Relaxed structures from a DFT study of interstitial Au in SiC (P63mc)

They can include metastable forms and reference structures, such as a clean host or a free molecule. Learned potentials proposed many of the starting structures, and made any amorphous part.

A periodic cell (AuC48Si48, atomic moments summing to 0.4 μB), relaxed in r2SCAN:
97
Lattice="0 0 10.0772 9.2335 5.3309 0 0 10.6619 0" pbc="T T T"
Si 1.555 2.645 0.014
Si 0.03 5.307 0.023
Si 3.076 5.301 0.014
Si 1.535 7.977 0.014
Si 4.573 8.041 0.013
Si 7.752 8.043 0.012
Si 0.014 10.631 0.014
Si 3.061 10.638 0.024
Si 6.164 10.637 0.019
Si 4.604 13.224 0.01
Si 7.722 13.224 0.009
Au 6.161 4.743 0.513
C 1.549 2.644 1.899
C 0.015 5.309 1.902
C 3.093 5.306 1.912
C 1.544 7.973 1.899
C 4.62 7.979 1.901
C 7.705 7.98 1.901
C 3.076 10.637 1.903
C 6.162 10.641 1.901
C 4.616 13.291 1.933
C 7.71 13.291 1.93
C 9.232 15.97 1.913
C 6.164 5.352 2.405
Si 0.009 1.757 2.532
Si 1.542 4.418 2.528
Si 0.013 7.077 2.54
Si 3.081 7.085 2.532
Si 1.549 9.746 2.528
Si 4.618 9.765 2.525
Si 7.705 9.766 2.524
Si 3.076 12.408 2.541
Si 4.598 4.414 2.644
Si 6.162 7.132 2.604
Si 6.162 12.41 2.552
Si 7.728 15.077 2.643
C 0.006 1.756 4.426
C 1.53 4.415 4.415
C 0.022 7.086 4.426
C 3.086 7.085 4.425
C 1.562 9.746 4.415
C 4.624 9.782 4.409
C 7.704 9.781 4.408
C 3.071 12.415 4.426
C 6.163 12.425 4.444
C 4.583 4.404 4.532
C 6.161 7.156 4.501
C 7.742 15.068 4.532
Si 0.009 5.319 5.044
Si 3.046 5.302 5.047
Si 6.163 5.332 5.049
Si 4.608 8.025 5.035
Si 7.716 8.024 5.034
Si 0.047 10.633 5.048
Si 3.086 10.648 5.046
Si 1.544 2.645 5.051
Si 1.551 7.977 5.051
Si 6.165 10.649 5.058
Si 4.606 13.287 5.072
Si 7.722 13.287 5.071
C 1.552 2.648 6.943
C 0.005 5.319 6.931
C 3.013 5.298 6.909
C 1.54 7.979 6.943
C 4.574 8.046 6.888
C 7.751 8.046 6.885
C 0.081 10.627 6.911
C 6.163 10.618 6.949
C 3.086 10.654 6.933
C 4.602 13.272 6.93
C 7.726 13.273 6.929
C 6.164 5.315 7.053
Si 4.43 6.307 7.442
Si 7.896 6.307 7.439
Si 6.164 14.091 7.533
Si 3.094 3.526 7.57
Si 0.039 3.567 7.575
Si 1.514 6.211 7.582
Si 6.164 8.815 7.574
Si 0.003 8.856 7.571
Si 3.054 8.9 7.575
Si 1.58 11.541 7.584
Si 4.627 11.504 7.584
Si 7.702 11.504 7.582
Si 6.163 6.071 8.881
C 4.414 6.361 9.318
C 7.911 6.361 9.318
C 6.163 13.819 9.322
C 3.103 3.526 9.463
C 0.052 3.569 9.469
C 1.537 6.205 9.473
C 3.039 8.902 9.469
C 6.163 8.858 9.472
C 1.557 11.536 9.474
C 4.595 11.46 9.475
C 7.734 11.46 9.472
C 9.226 14.186 9.464

A periodic cell (AuC48Si48, atomic moments summing to 0.5 μB), relaxed in r2SCAN:
97
Lattice="0 0 10.0772 9.2335 5.3309 0 0 10.6619 0" pbc="T T T"
Si 1.567 2.675 0.021
Si 3.115 5.319 0.008
Si 6.187 5.317 0
Si 3.104 10.656 0.037
Si 4.646 13.326 0.018
C 6.655 10.994 1.712
C 4.593 7.666 1.798
C 1.556 2.682 1.904
C 0.139 5.342 1.879
C 3.105 5.295 1.894
C 6.182 5.281 1.888
C 9.172 5.386 1.877
C 1.517 7.999 1.876
C 7.736 8.001 1.881
C 2.885 10.725 1.914
C 4.63 13.313 1.907
C 7.768 13.412 1.885
Au 5.385 9.542 1.95
Si 0.022 1.8 2.515
Si 1.599 4.432 2.521
Si 4.634 4.434 2.522
Si 7.706 4.469 2.518
Si 6.184 7.038 2.519
Si 0.014 7.109 2.508
Si 3.042 7.06 2.534
Si 1.384 9.791 2.486
Si 7.847 9.828 2.501
Si 6.236 12.531 2.504
Si 3.071 1.788 2.553
Si 3.613 9.488 3.109
C 0.018 1.789 4.411
C 1.558 4.443 4.413
C 4.636 4.445 4.418
C 7.713 4.457 4.409
C 0.011 7.114 4.407
C 3.08 7.087 4.443
C 6.163 7.118 4.419
C 1.553 9.782 4.422
C 7.711 9.79 4.397
C 6.169 12.452 4.399
C 3.087 1.794 4.455
C 4.535 9.781 4.657
Si 0.023 5.338 5.03
Si 6.173 5.334 5.04
Si 7.712 8.012 5.024
Si 6.159 10.678 5.024
Si 4.641 13.337 5.05
Si 7.712 13.341 5.027
Si 0 0.026 5.052
Si 1.546 2.684 5.056
Si 3.094 5.31 5.055
Si 1.544 7.987 5.055
Si 4.621 7.961 5.122
Si 3.041 10.737 5.199
C 0.021 0.017 6.935
C 1.557 2.672 6.941
C 0.042 5.335 6.904
C 3.104 5.319 6.931
C 6.184 5.328 6.919
C 1.563 8.005 6.936
C 7.722 8.006 6.909
C 6.186 10.677 6.924
C 4.643 13.33 6.936
C 7.725 13.349 6.902
C 4.638 7.975 6.981
C 3.065 10.688 7.029
Si 6.193 8.89 7.549
Si 7.755 11.576 7.51
Si 1.537 0.916 7.613
Si 0.024 3.567 7.556
Si 3.102 3.55 7.573
Si 1.575 6.22 7.556
Si 4.646 6.188 7.562
Si 7.709 6.232 7.553
Si 0.025 8.901 7.558
Si 3.097 8.887 7.593
Si 4.645 11.563 7.586
Si 6.187 14.216 7.558
C 1.596 6.225 9.445
C 4.652 6.168 9.421
C 7.714 6.228 9.443
C 0.039 8.915 9.446
C 6.207 8.9 9.43
C 7.812 11.605 9.361
C 1.56 0.903 9.487
C 3.108 3.547 9.463
C 0.037 3.566 9.451
C 3.107 8.879 9.478
C 4.659 11.557 9.474
C 6.192 14.207 9.454
Si 4.638 7.933 10.026
Si 6.289 10.755 9.988
Si 0.012 0.023 10.075
Si 0.062 5.347 10.066
Si 1.559 7.998 10.076
Si 7.731 8.003 10.069
Si 7.748 13.35 10.073

A periodic cell (AuC48Si48, charge -1), relaxed in r2SCAN:
97
Lattice="0 0 10.0772 9.2335 5.3309 0 0 10.6619 0" pbc="T T T"
Si 4.673 2.697 0.032
Si 3.151 5.342 0.032
Si 1.565 7.953 0.044
Si 6.142 10.683 0.041
Si 0.015 5.33 0.058
Si 6.178 5.326 0.067
Si 4.598 8.009 0.052
Si 7.542 8.102 0.115
Si 0.027 10.448 0.12
Si 3.092 10.652 0.057
Si 7.708 13.28 0.053
Au 1.833 2.857 0.319
C 0.022 5.326 1.945
C 3.106 5.335 1.941
C 6.172 5.326 1.941
C 1.556 7.984 1.933
C 4.624 7.997 1.936
C 3.097 10.66 1.943
C 6.168 10.66 1.929
C 4.645 13.326 1.938
C 7.71 13.309 1.937
C 7.685 8.001 1.958
C 0.011 10.629 1.962
C 1.535 2.644 2.339
Si 1.561 4.444 2.621
Si 4.627 4.433 2.574
Si 0.016 7.101 2.57
Si 3.095 7.101 2.57
Si 6.146 7.098 2.577
Si 9.23 7.092 2.614
Si 1.571 9.758 2.578
Si 4.634 9.769 2.569
Si 7.71 9.787 2.578
Si 3.105 12.433 2.62
Si 6.169 12.433 2.569
Si 7.691 15.077 2.577
C 6.148 7.091 4.449
C 7.69 15.082 4.449
C 4.63 4.435 4.465
C 1.556 4.486 4.506
C 0.018 7.117 4.457
C 3.092 7.117 4.455
C 9.207 7.076 4.503
C 1.567 9.768 4.458
C 4.648 9.76 4.456
C 7.716 9.777 4.458
C 3.137 12.408 4.505
C 6.184 12.425 4.454
Si 1.567 2.666 5.053
Si 0.019 5.348 5.091
Si 3.098 5.347 5.093
Si 6.166 5.321 5.093
Si 1.558 7.995 5.089
Si 4.629 7.991 5.086
Si 7.678 7.988 5.065
Si 3.118 10.646 5.09
Si 6.178 10.657 5.088
Si 4.654 13.313 5.092
Si 7.71 13.316 5.087
Si 9.231 15.958 5.066
C 1.606 2.688 6.936
C 7.639 8.019 6.91
C 0.006 10.577 6.91
C 0.008 5.348 6.959
C 6.199 5.338 6.979
C 3.114 5.362 6.953
C 1.563 7.978 6.975
C 4.622 7.995 6.97
C 3.111 10.635 6.959
C 6.164 10.668 6.974
C 4.673 13.321 6.953
C 7.71 13.308 6.971
Si 9.202 8.879 7.504
Si 1.532 11.501 7.503
Si 3.151 3.582 7.557
Si 1.567 6.2 7.598
Si 4.657 6.226 7.607
Si 7.784 6.255 7.564
Si 0.016 8.843 7.589
Si 3.092 8.874 7.609
Si 6.142 8.895 7.587
Si 7.705 11.542 7.608
Si 4.628 11.56 7.596
Si 6.195 14.22 7.607
Si 0.21 1.876 9.113
C 3.398 3.722 9.345
C 8.976 8.987 9.393
C 1.508 11.251 9.394
C 1.571 6.19 9.496
C 7.764 6.242 9.514
C 4.688 6.273 9.504
C 0.003 8.771 9.493
C 3.081 8.862 9.505
C 6.074 8.921 9.491
C 7.69 11.539 9.505
C 4.615 11.568 9.494
C 6.25 14.225 9.504

A periodic cell (AuC48Si48, charge +1), relaxed in r2SCAN:
97
Lattice="0 0 10.0772 9.2335 5.3309 0 0 10.6619 0" pbc="T T T"
Si 4.588 2.663 0.017
Si 6.123 5.3 0.019
Si 3.088 5.353 0.013
Si 1.54 8.022 0.019
Si 4.585 8.006 0.019
Si 3.056 10.671 0.017
Si 7.66 13.332 0.02
Si 9.208 15.955 0.012
Si 9.016 8.999 1.431
C 0.254 5.408 1.759
C 7.745 7.718 1.757
C 5.852 10.822 1.764
C 1.415 2.725 1.887
C 4.533 2.72 1.903
C 6.153 5.324 1.905
C 3.15 5.37 1.899
C 1.534 7.985 1.905
C 4.61 8.025 1.902
C 2.978 10.69 1.903
C 7.654 13.298 1.903
C 9.223 15.888 1.899
Si 3.044 1.783 2.548
Si 4.627 4.462 2.541
Si 3.085 7.134 2.538
Si 6.141 7.114 2.537
Si 1.516 9.734 2.54
Si 4.557 9.819 2.526
Si 6.074 12.446 2.526
Si 9.209 12.427 2.538
Si 7.662 15.061 2.539
Si 1.683 4.56 2.606
Si 9.191 6.905 2.605
Au 7.415 9.918 2.753
C 3.032 1.791 4.428
C 7.672 4.429 4.427
C 4.601 4.451 4.424
C 3.066 7.114 4.427
C 6.151 7.115 4.43
C 1.512 9.764 4.424
C 4.582 9.792 4.43
C 6.11 12.439 4.43
C 9.213 12.42 4.431
C 1.534 4.462 4.453
C 9.203 7.083 4.452
C 7.693 9.761 4.792
Si 4.591 2.676 5.049
Si 6.138 5.329 5.045
Si 1.521 7.993 5.045
Si 4.603 8.017 5.043
Si 3.045 10.66 5.049
Si 7.659 13.31 5.044
Si 1.505 2.673 5.059
Si 3.087 5.35 5.067
Si 7.673 7.991 5.123
Si 6.129 10.665 5.105
Si 9.217 10.664 5.123
Si 9.211 15.957 5.066
C 4.578 2.676 6.93
C 3.074 5.341 6.939
C 6.13 5.321 6.926
C 1.524 8.005 6.926
C 4.594 8.002 6.933
C 3.039 10.672 6.93
C 7.668 13.325 6.934
C 9.212 15.972 6.939
C 1.501 2.675 6.964
C 0.01 5.35 7.022
C 7.672 7.959 7.021
C 6.096 10.684 6.993
Si 1.506 0.877 7.559
Si 6.124 3.547 7.562
Si 3.061 3.571 7.559
Si 4.612 6.228 7.567
Si 7.669 6.167 7.557
Si 1.562 6.25 7.558
Si 3.057 8.898 7.562
Si 6.116 8.894 7.571
Si 9.199 8.893 7.572
Si 4.562 11.57 7.571
Si 7.656 11.562 7.572
Si 9.213 14.198 7.567
C 7.668 6.125 9.418
C 1.598 6.273 9.42
C 4.554 11.576 9.433
C 1.5 0.877 9.459
C 6.122 3.541 9.463
C 3.059 3.577 9.46
C 4.617 6.228 9.464
C 3.063 8.905 9.464
C 6.117 8.884 9.462
C 7.666 11.567 9.462
C 9.217 14.195 9.465
C 9.196 8.895 9.577
Si 1.585 2.627 10.024
Si 0.043 5.503 9.971
Si 7.557 7.856 9.971
Si 6.095 10.685 10.069

A periodic cell (AuC48Si48, atomic moments summing to 0.4 μB), relaxed in r2SCAN:
97
Lattice="0 0 10.0772 9.2335 5.3309 0 0 10.6619 0" pbc="T T T"
Si 3.155 5.351 0.036
Si 1.566 7.953 0.045
Si 6.144 10.685 0.044
Si 4.685 13.361 0.035
Si 0.02 5.332 0.053
Si 6.185 5.332 0.06
Si 4.595 8.01 0.055
Si 7.527 8.11 0.115
Si 0.028 10.437 0.115
Si 3.102 10.655 0.053
Si 7.709 13.278 0.055
Au 1.901 2.862 0.351
C 0.021 5.32 1.939
C 3.105 5.334 1.944
C 6.182 5.331 1.933
C 1.556 7.984 1.93
C 4.622 7.998 1.935
C 3.092 10.663 1.939
C 6.167 10.66 1.93
C 4.646 13.327 1.943
C 7.711 13.307 1.935
C 7.684 8.001 1.955
C 0.012 10.627 1.956
C 1.524 2.641 2.338
Si 1.558 4.445 2.627
Si 4.63 4.435 2.57
Si 0.017 7.1 2.564
Si 3.094 7.101 2.57
Si 6.144 7.101 2.575
Si 9.222 7.086 2.615
Si 1.569 9.756 2.578
Si 4.631 9.77 2.565
Si 7.707 9.785 2.577
Si 3.103 12.431 2.627
Si 6.17 12.433 2.57
Si 7.695 15.074 2.575
C 4.629 4.434 4.463
C 1.554 4.478 4.514
C 0.016 7.114 4.451
C 3.09 7.114 4.454
C 6.147 7.092 4.451
C 9.2 7.073 4.503
C 1.56 9.768 4.461
C 4.644 9.761 4.452
C 7.714 9.771 4.461
C 3.129 12.411 4.514
C 6.18 12.423 4.454
C 7.689 15.082 4.451
Si 1.553 2.658 5.059
Si 0.017 5.35 5.082
Si 3.096 5.346 5.09
Si 6.162 5.319 5.083
Si 1.556 7.992 5.084
Si 4.624 7.991 5.08
Si 7.677 7.984 5.065
Si 3.117 10.644 5.082
Si 6.174 10.656 5.083
Si 4.652 13.312 5.09
Si 7.707 13.313 5.08
Si 9.227 15.961 5.065
C 7.655 8.003 6.926
C 0 10.601 6.926
C 1.57 2.668 6.974
C 6.18 5.329 6.977
C 0.008 5.362 6.952
C 3.108 5.354 6.952
C 1.558 7.985 6.972
C 4.623 7.992 6.965
C 3.122 10.629 6.953
C 6.169 10.661 6.971
C 4.665 13.318 6.952
C 7.707 13.312 6.965
Si 7.736 6.227 7.538
Si 9.188 8.921 7.493
Si 1.562 11.469 7.493
Si 3.145 3.577 7.564
Si 1.568 6.207 7.595
Si 4.645 6.225 7.607
Si 0.012 8.845 7.593
Si 3.093 8.868 7.608
Si 6.14 8.891 7.593
Si 7.702 11.547 7.607
Si 4.635 11.557 7.595
Si 6.189 14.212 7.607
Si 0.27 1.916 9.223
C 3.408 3.729 9.345
C 8.963 8.983 9.376
C 1.502 11.244 9.377
C 1.574 6.19 9.491
C 4.694 6.275 9.502
C 7.811 6.271 9.494
C 0.002 8.767 9.491
C 3.079 8.866 9.503
C 6.068 8.923 9.491
C 7.694 11.537 9.502
C 4.622 11.572 9.491
C 6.256 14.23 9.501

A periodic cell (AuC48Si48, atomic moments summing to 0.4 μB), relaxed in r2SCAN:
97
Lattice="0 0 10.0772 9.2335 5.3309 0 0 10.6619 0" pbc="T T T"
Si 1.502 2.633 0.018
Si 7.672 7.994 0.005
Si 9.178 10.663 0.017
C 6.209 5.316 1.834
C 4.621 8.066 1.834
C 1.492 2.623 1.876
C 9.215 5.332 1.879
C 1.462 8.046 1.859
C 7.642 7.977 1.896
C 3.05 10.664 1.89
C 6.137 10.662 1.879
C 9.163 10.66 1.875
C 4.612 13.252 1.859
C 7.673 13.319 1.89
C 3.051 5.326 2.001
Si 4.771 4.324 2.387
Si 3.042 7.318 2.387
Si 3.037 1.772 2.519
Si 1.419 4.384 2.482
Si 6.08 7.076 2.523
Si 9.178 7.089 2.529
Si 1.503 9.801 2.53
Si 4.601 9.81 2.522
Si 7.641 9.753 2.529
Si 6.152 12.411 2.53
Si 9.199 12.424 2.519
Si 7.709 15.089 2.522
Si 3.719 5.712 3.837
C 1.182 4.248 4.271
C 4.835 4.336 4.265
C 3.084 7.367 4.265
C 3.036 1.78 4.412
C 9.16 7.041 4.419
C 6.12 7.099 4.421
C 1.51 9.78 4.421
C 4.596 9.825 4.415
C 7.59 9.76 4.419
C 6.137 12.428 4.421
C 9.205 12.418 4.412
C 7.72 15.077 4.415
Si 1.45 2.601 5.033
Si 4.585 2.648 5.04
Si 6.212 5.313 5.038
Si 1.498 7.994 5.04
Si 7.663 7.99 5.043
Si 4.62 8.07 5.038
Si 9.124 10.634 5.033
Si 3.046 10.665 5.04
Si 6.113 10.676 5.048
Si 7.672 13.315 5.04
Si 9.215 15.966 5.048
Au 2.56 5.044 5.534
C 4.58 2.664 6.938
C 6.134 5.324 6.926
C 9.208 5.316 6.926
C 1.51 7.981 6.938
C 4.591 7.997 6.926
C 7.667 7.991 6.925
C 3.045 10.656 6.924
C 6.121 10.664 6.926
C 7.663 13.318 6.924
C 1.502 2.647 6.956
C 9.189 10.656 6.956
C 3.087 5.347 7.429
Si 7.681 6.217 7.549
Si 6.138 8.891 7.548
Si 1.505 0.873 7.564
Si 6.127 3.547 7.556
Si 4.63 6.238 7.63
Si 3.048 8.88 7.556
Si 9.201 8.877 7.576
Si 4.585 11.539 7.552
Si 7.655 11.545 7.564
Si 9.198 14.211 7.552
Si 3.058 3.525 7.669
Si 1.494 6.233 7.669
C 6.125 3.549 9.45
C 7.694 6.228 9.433
C 3.049 8.878 9.45
C 6.153 8.896 9.433
C 1.517 11.531 9.45
C 4.591 11.528 9.439
C 7.657 11.558 9.45
C 9.192 14.221 9.44
C 4.65 6.249 9.527
C 9.213 8.884 9.469
C 3.056 3.506 9.558
C 1.477 6.241 9.557
Si 3.07 5.337 10.074
Si 6.178 5.336 10.059
Si 9.211 5.328 10.069
Si 1.483 8.022 10.073
Si 4.623 8.029 10.059
Si 3.051 10.653 10.076
Si 6.133 10.66 10.069
Si 4.601 13.283 10.073
Si 7.664 13.326 10.076

A periodic cell (AuC92Si92, charge +3, atomic moments summing to 1.2 μB), relaxed in r2SCAN:
185
Lattice="1.5389 7.9964 10.0772 10.7724 7.9964 0 -9.2335 10.6619 0" pbc="T T T"
Si 3.083 5.338 0.004
Si 6.137 5.294 0.002
Si -3.088 5.356 0.003
Si 0.021 5.366 0.001
Si -4.619 7.991 0.012
Si -1.538 7.993 0.013
Si 1.538 8.003 0.007
Si 4.59 7.988 -0.001
Si -3.077 10.649 0.015
Si -6.137 10.652 0.006
Si -0.005 10.652 0.013
Si -4.609 13.317 0.01
Si -1.536 13.31 0.01
Si 1.543 13.31 0.008
Si 3.089 15.976 0
Si 9.118 8.957 1.357
C 7.756 7.772 1.768
C 9.461 10.716 1.767
C 5.864 10.828 1.764
C 1.629 2.689 1.886
C 0.013 5.334 1.891
C 3.096 5.34 1.892
C -4.623 7.99 1.898
C -1.539 7.988 1.9
C 1.542 7.994 1.897
C 4.626 7.996 1.887
C -6.175 10.664 1.893
C -3.089 10.65 1.9
C -0.019 10.651 1.899
C 3.024 10.662 1.887
C -4.591 13.321 1.895
C -1.536 13.305 1.895
C 1.538 13.304 1.894
C 7.694 13.316 1.889
C 4.576 13.368 1.885
C 0.016 15.906 1.885
C -3.074 15.978 1.89
C 3.051 16.011 1.887
C 1.454 18.706 1.874
Si -1.529 4.461 2.522
Si 1.569 4.471 2.528
Si -3.076 7.107 2.528
Si 0.005 7.112 2.527
Si 3.079 7.11 2.529
Si 6.14 7.082 2.528
Si -4.62 9.762 2.53
Si -1.55 9.763 2.53
Si 1.51 9.765 2.53
Si 4.549 9.77 2.523
Si -6.103 12.44 2.534
Si -3.068 12.423 2.528
Si -0.002 12.42 2.53
Si 3.068 12.431 2.526
Si 6.116 12.496 2.523
Si -4.611 15.095 2.527
Si -1.553 15.061 2.532
Si 1.554 15.056 2.532
Si 4.604 15.125 2.53
Si 3.095 17.759 2.541
Si -0.009 17.568 2.613
Si 1.71 20.545 2.61
Au 7.436 9.872 2.707
C 1.55 4.441 4.417
C 0.001 7.103 4.424
C 3.079 7.109 4.426
C -4.624 9.768 4.418
C -1.544 9.766 4.427
C 1.531 9.768 4.426
C 4.607 9.774 4.417
C -6.147 12.437 4.421
C -3.075 12.432 4.42
C -0.001 12.43 4.426
C 3.074 12.435 4.418
C 6.14 12.44 4.415
C 9.238 12.424 4.408
C -4.613 15.103 4.417
C -1.539 15.094 4.421
C 1.537 15.097 4.418
C 4.606 15.108 4.418
C 7.692 15.097 4.422
C -0.006 17.749 4.445
C -3.067 17.765 4.414
C 3.061 17.775 4.41
C 1.554 20.445 4.442
C 7.707 9.761 4.756
Si 0.011 5.325 5.032
Si -1.54 7.99 5.037
Si 1.536 7.995 5.042
Si 4.619 7.997 5.041
Si -3.084 10.658 5.037
Si -0.006 10.655 5.04
Si 3.071 10.662 5.037
Si -4.607 13.328 5.042
Si -1.54 13.317 5.044
Si 1.538 13.321 5.039
Si 4.603 13.332 5.044
Si 7.685 13.318 5.03
Si -6.145 15.993 5.043
Si -3.076 15.981 5.048
Si 3.07 15.987 5.046
Si 6.148 15.988 5.038
Si 4.617 18.658 5.041
Si 6.11 10.684 5.095
Si 9.265 10.685 5.107
Si -0.002 15.956 5.073
Si -1.549 18.613 5.115
Si 1.54 18.654 5.06
Si 3.11 21.336 5.068
C -3.086 10.661 6.928
C 3.086 10.661 6.923
C -4.616 13.331 6.924
C -1.54 13.329 6.93
C 1.542 13.335 6.92
C 4.613 13.329 6.932
C 7.688 13.311 6.913
C 10.78 13.312 6.918
C -6.152 15.991 6.93
C -3.077 15.989 6.935
C -0.001 15.983 6.947
C 3.074 15.997 6.929
C 6.149 15.986 6.924
C 9.231 15.982 6.948
C -4.612 18.654 6.929
C 1.534 18.655 6.934
C 4.607 18.653 6.921
C 3.087 21.321 6.94
C 1.535 7.997 6.956
C 0 10.662 6.951
C 6.143 10.663 6.975
C -1.539 18.63 6.986
C 0.02 21.325 6.979
Si -0.009 8.886 7.521
Si 3.093 8.891 7.543
Si -1.554 11.562 7.538
Si 1.565 11.569 7.521
Si 9.231 14.175 7.516
Si -7.692 16.863 7.541
Si 7.673 16.88 7.535
Si 6.138 19.552 7.537
Si 7.696 11.544 7.574
Si 4.611 11.562 7.574
Si -3.081 14.214 7.561
Si 0.002 14.209 7.566
Si 3.08 14.223 7.559
Si 6.154 14.211 7.553
Si -4.614 16.876 7.562
Si -1.541 16.857 7.593
Si 1.537 16.876 7.571
Si 4.612 16.88 7.557
Si -3.08 19.538 7.581
Si 0.002 19.537 7.585
Si 3.076 19.541 7.565
Si 1.557 22.205 7.58
Si 4.623 22.21 7.563
C 3.098 8.896 9.448
C -1.552 11.57 9.441
C 1.602 11.594 9.401
C 9.229 14.137 9.4
C 7.67 16.878 9.438
C 6.124 19.559 9.421
C 3.075 24.853 9.445
C 4.63 11.555 9.464
C -3.086 14.216 9.456
C 0.003 14.212 9.461
C 3.091 14.228 9.454
C 6.162 14.211 9.451
C -4.62 16.879 9.459
C -1.541 16.867 9.477
C 1.536 16.877 9.462
C 4.612 16.882 9.453
C 10.759 16.888 9.546
C -3.077 19.539 9.47
C -0.002 19.535 9.47
C 3.068 19.539 9.454
C -1.537 22.193 9.462
C 1.547 22.195 9.465
C 4.61 22.21 9.455
Si 0.05 10.837 9.947
Si 9.108 15.862 9.943
Si -7.599 18.601 9.989
Si 7.66 18.675 10.024
Si 3.109 10.678 10.073
Si 4.601 18.656 10.075
Si 6.146 21.329 10.075
Si 1.541 23.951 10.073

A periodic cell (AuC92Si92, charge +1), relaxed in r2SCAN:
185
Lattice="1.5389 7.9964 10.0772 10.7724 7.9964 0 -9.2335 10.6619 0" pbc="T T T"
Si -4.594 7.997 0.034
Si -6.139 10.671 0.025
Si 1.528 13.302 0.047
Si 4.634 13.306 0.048
Si -0.015 15.993 0.037
Si 1.535 18.678 0.037
C 1.539 2.636 1.83
C -0.027 5.345 1.825
C 1.505 8.038 1.816
C 4.671 8.043 1.809
C -4.601 13.274 1.82
C -3.014 16.011 1.814
C -4.602 7.989 1.912
C -1.537 7.995 1.874
C 7.711 8.002 1.871
C -3.075 10.648 1.876
C -6.151 10.671 1.905
C -0.009 10.668 1.881
C 3.083 10.665 1.882
C 6.174 10.675 1.876
C 9.24 10.665 1.878
C -1.541 13.323 1.886
C 1.529 13.318 1.921
C 4.632 13.32 1.921
C 7.695 13.333 1.879
C 0.007 15.986 1.912
C 3.088 15.992 1.9
C 1.546 18.667 1.911
C 3.11 5.349 1.952
Si 1.435 4.383 2.39
Si 3.089 7.324 2.365
Si -4.426 15.002 2.37
Si -1.557 4.442 2.504
Si -3.07 7.106 2.524
Si -0.004 7.112 2.487
Si 6.179 7.118 2.483
Si -4.612 9.769 2.523
Si -1.538 9.768 2.511
Si 1.529 9.802 2.508
Si 4.64 9.807 2.505
Si 7.702 9.777 2.511
Si 10.765 9.765 2.519
Si -6.155 12.437 2.504
Si -3.063 12.411 2.51
Si -0.006 12.437 2.531
Si 3.08 12.44 2.529
Si 6.167 12.443 2.528
Si -1.508 15.096 2.521
Si 1.554 15.102 2.528
Si 4.623 15.104 2.529
Si 0.008 17.767 2.522
Si 3.084 17.765 2.527
Si 3.273 5.445 3.869
C 1.335 4.326 4.208
C 3.117 7.25 4.215
C -4.476 15.065 4.22
C 0.005 7.101 4.385
C -4.617 9.774 4.414
C -1.54 9.772 4.403
C 1.535 9.767 4.406
C 4.632 9.786 4.401
C 7.693 9.771 4.405
C -6.161 12.449 4.399
C -3.089 12.435 4.406
C -0.008 12.435 4.419
C 3.074 12.434 4.418
C 6.149 12.441 4.417
C 9.185 12.433 4.401
C -1.526 15.1 4.411
C 1.548 15.101 4.418
C 4.621 15.103 4.42
C 7.7 15.104 4.414
C -3.067 17.771 4.38
C -0.002 17.756 4.41
C 3.08 17.768 4.418
C 1.512 20.4 4.411
Si -0.074 5.331 5.004
Si -1.536 8 5.027
Si 1.544 7.982 5.012
Si 4.644 8.01 5.006
Si -3.079 10.661 5.033
Si -0.004 10.66 5.033
Si 3.081 10.657 5.031
Si 6.162 10.669 5.033
Si 9.224 10.656 5.035
Si -4.626 13.337 5.022
Si -1.547 13.324 5.036
Si 1.536 13.325 5.035
Si 4.611 13.327 5.033
Si 7.672 13.331 5.038
Si -3.052 16.003 5.015
Si 0.009 15.984 5.032
Si 3.084 15.991 5.04
Si 6.158 15.993 5.033
Si 1.531 18.635 5.037
Si -1.53 18.657 5.026
Si 4.617 18.658 5.035
Si 3.041 21.261 5.016
Au -6.759 15.636 5.793
C 1.551 7.983 6.918
C -3.073 10.665 6.916
C 0.002 10.661 6.916
C 3.082 10.654 6.92
C 6.155 10.662 6.92
C -4.619 13.34 6.928
C -1.545 13.328 6.92
C 1.54 13.326 6.923
C 4.615 13.327 6.921
C 7.687 13.329 6.923
C 10.757 13.323 6.94
C -3.086 15.992 6.911
C 0 15.988 6.914
C 3.08 15.992 6.927
C 6.161 15.995 6.92
C 9.245 15.993 6.911
C -4.617 18.643 6.901
C 1.534 18.65 6.92
C -1.54 18.652 6.912
C 4.618 18.666 6.921
C -0.004 21.319 6.92
C 3.068 21.31 6.954
Si 0.01 8.889 7.544
Si 3.086 8.872 7.547
Si 1.54 11.546 7.54
Si 7.697 11.548 7.542
Si -1.536 11.553 7.548
Si 4.617 11.552 7.542
Si -0.006 14.215 7.541
Si 3.079 14.215 7.545
Si 6.152 14.218 7.541
Si 9.228 14.219 7.548
Si -1.536 16.875 7.544
Si 1.533 16.878 7.542
Si 4.621 16.888 7.54
Si 7.708 16.887 7.535
Si -3.078 19.541 7.533
Si -0.003 19.542 7.549
Si -3.08 14.22 7.562
C -6.102 16.018 7.571
Si 3.068 19.533 7.565
Si 6.163 19.549 7.551
Si 1.526 22.204 7.577
Si -7.726 16.931 7.723
Si -4.555 16.911 7.662
Si 4.646 22.152 7.732
C 3.086 8.866 9.44
C 1.543 11.549 9.43
C -1.532 11.558 9.441
C 4.622 11.555 9.45
C -0.007 14.22 9.428
C 6.161 14.221 9.445
C 9.246 14.227 9.433
C -1.532 16.877 9.442
C 1.529 16.884 9.428
C 4.623 16.887 9.431
C 7.719 16.892 9.421
C 10.784 16.891 9.442
C -3.074 19.54 9.424
C 0 19.547 9.444
C 6.166 19.544 9.45
C -1.53 22.213 9.433
C -3.084 14.221 9.46
C 3.085 14.216 9.451
C -4.555 16.911 9.546
C 3.074 19.535 9.459
C 1.545 22.213 9.472
C 4.619 22.144 9.585
C 3.03 24.91 9.577
Si 3.077 10.641 10.032
Si 1.522 13.331 10.029
Si 4.628 13.335 10.041
Si 7.723 13.336 10.022
Si 3.067 16.013 10.021
Si 6.183 16.018 10.017
Si -3.065 21.304 10.023
Si 0.004 10.668 10.062
Si -1.541 13.333 10.066
Si 0 15.992 10.06
Si 9.249 16 10.058
Si -1.537 18.652 10.061
Si 1.533 18.655 10.069
Si 4.622 18.661 10.068
Si 7.708 18.663 10.063
Si 0.004 21.321 10.073
Si 4.627 23.989 10.075
